Relaxed surfaces of Mn3Co3Ge2As (P-62m)

Miller indices refer to the conventional cell with roughly a = 6.2 Å, c = 3.5 Å. A slab's termination, or an adsorbate's site, needn't be the most stable one. Unless it was free, the lattice is the bulk crystal's, which may come from another functional.

A (11-21) slab (5 As, 15 Co, 10 Ge and 15 Mn atoms, net moment 68.2 μB), relaxed in r2SCAN with the first 15 atoms held:
45
Lattice="7.0988 0 0 -0.8946 7.0422 0 0 0 24.7448" pbc="T T F"
Mn 3.762 0.922 10.44
Mn 0.441 3.848 10.44
Ge 6.204 1.67 10.636
Ge 0.875 6.365 10.636
Co 2.88 3.269 11.786
As 4.425 5.022 11.798
Mn 1.097 1.246 12.19
Co 5.545 0.23 12.384
Co -0.471 5.53 12.384
Mn 5.532 2.931 12.763
Mn 2.211 5.857 12.763
Ge 3.54 1.332 12.959
Ge 0.875 3.679 12.959
Co 4.65 5.278 14.109
As 6.194 7.031 14.12
As 1.196 1.358 6.87
Co 5.915 6.714 7.374
Mn 3.817 4.333 7.712
Co 3.293 1.72 7.909
Co 1.292 3.483 7.909
Ge 6.314 4.492 7.986
Ge 3.661 6.83 7.986
Mn 6.017 1.985 8.119
Mn 1.21 6.219 8.119
Co 1.066 1.21 9.348
As 2.623 2.977 9.628
Mn 5.509 6.253 9.834
Co 4.901 3.544 9.942
Co 2.898 5.309 9.942
Mn 2.712 3.078 14.614
Co 2.217 0.539 14.843
Co 0.255 2.268 14.843
Mn 4.847 0.7 15.075
Mn 0.083 4.896 15.075
Ge 5.179 3.25 15.211
Ge 2.572 5.547 15.211
Co 0.008 0.009 16.469
Co 3.755 2.158 16.775
Co 1.668 3.997 16.775
As 1.531 1.738 16.88
Mn 4.354 4.942 16.973
Mn 6.335 2.582 17.295
Mn 1.763 6.609 17.295
Ge 5.041 0.379 17.695
Ge -0.259 5.049 17.695

A (10-11) slab (8 As, 24 Co, 16 Ge and 24 Mn atoms, net moment 112.9 μB), relaxed in r2SCAN:
72
Lattice="6.1506 0 0 0 12.7963 0 0 0 26.0836" pbc="T T F"
As 5.504 1.581 7.098
Mn 1.326 3.162 7.608
Mn 4.182 9.857 7.751
Ge 6.122 5.208 8.039
Ge 2.793 11.825 8.132
Co 2.252 5.682 8.247
As 3.156 7.732 8.33
Co 5.259 12.204 8.27
Co 1.097 0.834 8.445
Mn 0.594 7.589 8.736
Mn 3.664 1.311 8.765
Ge 0.101 10.067 8.948
Ge 3.3 3.74 8.967
Co 5.542 3.038 9.123
Co 2.354 9.733 9.511
Mn 4.382 5.849 9.746
Co 4.648 8.489 10.032
Mn 1.232 11.973 10.111
Co 1.692 2.219 10.211
Mn 1.297 4.865 10.336
Mn 4.383 11.209 10.402
Co 5.5 0.814 10.582
Co 2.37 7.274 10.618
Ge 3.171 0.535 11.136
Ge 0.017 6.964 11.095
As 6.073 3.027 11.412
Mn 3.657 3.015 11.477
Mn 0.546 9.398 11.548
As 3.173 9.295 11.659
Ge 3.165 5.458 12.006
Ge 6.125 11.824 12.184
Co 5.438 5.08 12.284
Co 2.357 11.423 12.371
Mn 1.237 1.162 12.66
Co 1.564 3.881 12.83
Mn 4.438 7.495 12.879
Mn 1.363 6.758 13.205
Co 4.64 10.372 13.253
Mn 4.313 0.295 13.423
Co 5.432 2.83 13.712
Co 2.363 9.173 13.8
Ge 3.049 2.429 13.9
Ge 0.09 8.794 14.078
As 0.098 4.958 14.425
Mn 3.622 4.855 14.536
Mn 0.581 11.238 14.607
As 2.998 11.226 14.672
Ge 0.096 0.921 14.948
Ge 3.092 7.289 14.989
Co 2.425 0.642 15.501
Co 5.446 6.978 15.465
Mn 1.308 3.044 15.681
Mn 4.372 9.388 15.747
Co 4.768 12.034 15.873
Mn 4.307 2.28 15.972
Co 1.573 5.763 16.052
Mn 1.306 8.404 16.338
Co 5.429 4.52 16.573
Co 2.467 11.215 16.96
Ge 3.176 4.185 17.135
Ge 0.224 10.512 17.117
Mn 0.589 0.146 17.318
Mn 3.669 6.664 17.347
Co 4.172 0.622 17.639
Co 2.184 2.049 17.814
As 0.081 6.521 17.753
Co 5.327 8.571 17.836
Ge 5.868 2.428 17.951
Ge 3.047 9.045 18.044
Mn 1.106 4.396 18.332
Mn 4.401 11.091 18.475
As 2.429 12.672 18.985

A (20-21) slab (10 As, 30 Co, 20 Ge and 30 Mn atoms, net moment 138.9 μB), relaxed in r2SCAN:
90
Lattice="6.1506 0 0 0 17.7345 0 0 0 24.9261" pbc="T T F"
Co 1.502 0.278 7.376
As 6.053 1.883 7.735
Ge 6.108 12.981 7.719
Ge 2.994 4.144 7.756
As 3.167 10.547 7.897
Mn 1.188 15.219 7.906
Mn 4.265 6.338 7.956
Ge 3.25 16.689 8.148
Mn 3.616 1.588 8.227
Ge 0.019 7.962 8.208
Mn 0.612 10.519 8.231
Co 5.263 3.973 8.415
Co 2.306 8.457 8.446
Co 2.23 12.733 8.406
Co 5.495 17.345 8.369
Mn 1.17 5.692 8.653
Mn 4.309 14.447 8.682
Co 1.538 2.829 9.105
Co 4.626 11.788 9.201
Mn 4.367 9.032 9.749
Mn 1.321 0.12 9.848
Ge 3.008 6.81 10.017
Ge 6.131 15.662 10.022
Co 5.422 1.879 10.103
Co 2.333 10.748 10.161
Co 2.367 15.234 10.18
Mn 3.612 4.316 10.343
Co 5.396 6.424 10.258
Mn 0.532 13.163 10.328
As 0.105 4.141 10.462
As 3.104 12.988 10.509
Mn 4.272 17.297 10.597
Ge 3.054 1.821 10.662
Mn 1.146 8.406 10.676
Ge 6.116 10.671 10.661
Co 1.532 5.715 11.49
Co 4.618 14.542 11.451
Ge 0.015 0.693 12.032
Ge 3.107 9.544 12.029
Mn 1.349 2.889 12.228
Mn 4.444 11.76 12.241
Co 2.313 0.45 12.446
Co 5.39 9.238 12.395
As 3.036 15.99 12.384
Co 5.389 4.851 12.48
As 6.111 7.046 12.542
Mn 3.607 7.073 12.461
Co 2.315 13.798 12.531
Mn 0.532 15.963 12.465
Mn 4.424 2.413 12.698
Mn 1.369 11.276 12.685
Ge 3.091 4.609 12.894
Ge 0.032 13.492 12.897
Co 4.607 17.321 13.436
Co 1.542 8.494 13.475
Ge 6.129 3.48 14.264
Mn 1.196 5.739 14.329
Ge 3.041 12.365 14.265
Mn 4.221 14.63 14.25
As 0.028 10.048 14.417
As 3.18 1.161 14.464
Mn 0.537 0.985 14.583
Mn 3.607 9.874 14.598
Co 5.442 7.802 14.746
Co 2.321 16.612 14.668
Co 2.347 3.422 14.824
Co 5.408 12.288 14.765
Ge 3.055 7.374 14.904
Ge 6.084 16.226 14.91
Mn 4.396 5.182 15.078
Mn 1.292 14.004 15.177
Co 1.551 11.249 15.725
Co 4.614 2.473 15.821
Mn 1.234 8.589 16.244
Mn 4.245 17.344 16.273
Co 2.187 1.329 16.511
Co 5.305 10.304 16.52
Co 5.382 14.579 16.48
Co 2.42 5.691 16.557
Mn 0.54 3.714 16.699
Mn 3.688 12.517 16.696
Ge 3.094 15.075 16.718
Ge 0.175 6.348 16.778
Mn 4.263 7.817 17.021
As 0.092 12.489 17.029
Mn 1.19 16.698 16.97
Ge 6.069 1.157 17.17
As 2.978 3.418 17.191
Ge 3.032 10.055 17.207
Co 4.577 5.024 17.55

A (11-20) slab (8 As, 24 Co, 16 Ge and 24 Mn atoms, net moment 108.1 μB), relaxed in r2SCAN with the first 28 atoms held:
72
Lattice="7.0891 0 0 0 10.6531 0 0 0 25.8233" pbc="T T F"
Co 0 1.318 11.252
Co 3.545 1.318 11.252
Co 0 9.335 11.252
Co 3.545 9.335 11.252
As 1.772 0 12.013
As 5.317 0 12.013
Ge 0 3.551 12.013
Ge 3.545 3.551 12.013
Ge 0 7.102 12.013
Ge 3.545 7.102 12.013
Mn 1.772 5.327 12.533
Mn 5.317 5.327 12.533
Mn 1.772 2.213 13.291
Mn 5.317 2.213 13.291
Mn 1.772 8.44 13.291
Mn 5.317 8.44 13.291
Co 0 0 13.535
Co 3.545 0 13.535
Co 0 4.008 14.327
Co 3.545 4.008 14.327
Co 0 6.645 14.327
Co 3.545 6.645 14.327
Ge 0 1.776 15.088
Ge 3.545 1.776 15.088
As 1.772 5.327 15.088
As 5.317 5.327 15.088
Ge 0 8.878 15.088
Ge 3.545 8.878 15.088
Mn 1.772 9.543 6.924
Mn 1.772 1.736 7.191
As 5.317 4.818 7.152
Mn 5.317 8.535 7.159
Mn 5.317 2.285 7.265
Co 3.948 0.066 7.415
Co 6.685 0.066 7.415
Co 0.217 3.881 8.061
Co 3.328 3.881 8.061
As 1.772 5.535 8.433
Co 3.983 6.426 8.359
Co 6.651 6.426 8.359
Ge 0.028 8.788 8.86
Ge 3.516 8.788 8.86
Ge 3.571 1.788 9.022
Ge 7.063 1.788 9.022
Mn 1.772 10.608 9.488
Mn 5.317 10.576 9.508
Mn 5.317 4.098 9.776
Mn 1.772 3.245 10.113
Mn 5.317 7.35 10.205
Mn 1.772 7.514 10.199
Co 0.343 5.384 10.399
Co 3.201 5.384 10.399
Mn 1.772 0.014 15.678
Mn 5.317 10.641 15.672
Mn 5.317 3.147 16.381
Mn 1.772 7.504 16.379
Mn 1.772 3.046 16.487
Mn 5.317 7.609 16.49
Co 3.547 5.326 16.627
Co 7.087 5.326 16.627
Co 3.865 1.284 17.411
Co 6.769 1.284 17.411
Co 0.323 9.366 17.411
Co 3.222 9.366 17.411
As 1.772 0.484 18.186
As 5.317 10.166 18.178
Ge 3.624 3.463 18.329
Ge 7.01 3.463 18.329
Ge 0.082 7.188 18.328
Ge 3.463 7.188 18.328
Mn 1.772 5.244 18.387
Mn 5.317 5.407 18.39
